Relaxed crystal structures

MnGe2Se4 (Cm), relaxed in r2SCAN+rVV10:
{"group": "Cm", "cell": {"a": 27.57, "b": 3.68, "c": 6.358, "beta": 103}, "sites": [["Mn", "2a", 0, 0, 0], ["Mn", "2a", 0.4993, 0, 0.489], ["Ge", "2a", 0.1309, 0, 0.4649], ["Ge", "2a", 0.35, 0, 0.0087], ["Ge", "2a", 0.6296, 0, 0.9575], ["Ge", "2a", 0.8492, 0, 0.5129], ["Se", "2a", 0.0532, 0, 0.7157], ["Se", "2a", 0.181, 0, 0.1773], ["Se", "2a", 0.2963, 0, 0.625], ["Se", "2a", 0.4509, 0, 0.7791], ["Se", "2a", 0.5533, 0, 0.2133], ["Se", "2a", 0.6825, 0, 0.679], ["Se", "2a", 0.7978, 0, 0.1272], ["Se", "2a", 0.9479, 0, 0.2751]]}

MgGe2Se4 (R3m), relaxed in r2SCAN+rVV10:
{"group": "R3m", "cell": {"a": 3.911, "c": 36.884}, "sites": [["Mg", "3a", 0, 0, 0], ["Ge", "3a", 0, 0, 0.4369], ["Ge", "3a", 0, 0, 0.2438], ["Se", "3a", 0, 0, 0.3739], ["Se", "3a", 0, 0, 0.1347], ["Se", "3a", 0, 0, 0.6286], ["Se", "3a", 0, 0, 0.8734]]}

MnAs2Se4 (R-3m), relaxed in r2SCAN+rVV10:
{"group": "R-3m", "cell": {"a": 3.788, "c": 37.871}, "sites": [["Mn", "3a", 0, 0, 0], ["As", "6c", 0, 0, 0.2454], ["Se", "6c", 0, 0, 0.1253], ["Se", "6c", 0, 0, 0.3735]]}

MnI2 (P-3m1), relaxed in optB86b-vdW:
{"group": "P-3m1", "cell": {"a": 4.095, "c": 6.765}, "sites": [["Mn", "1a", 0, 0, 0], ["I", "2d", "1/3", "2/3", 0.2444]]}
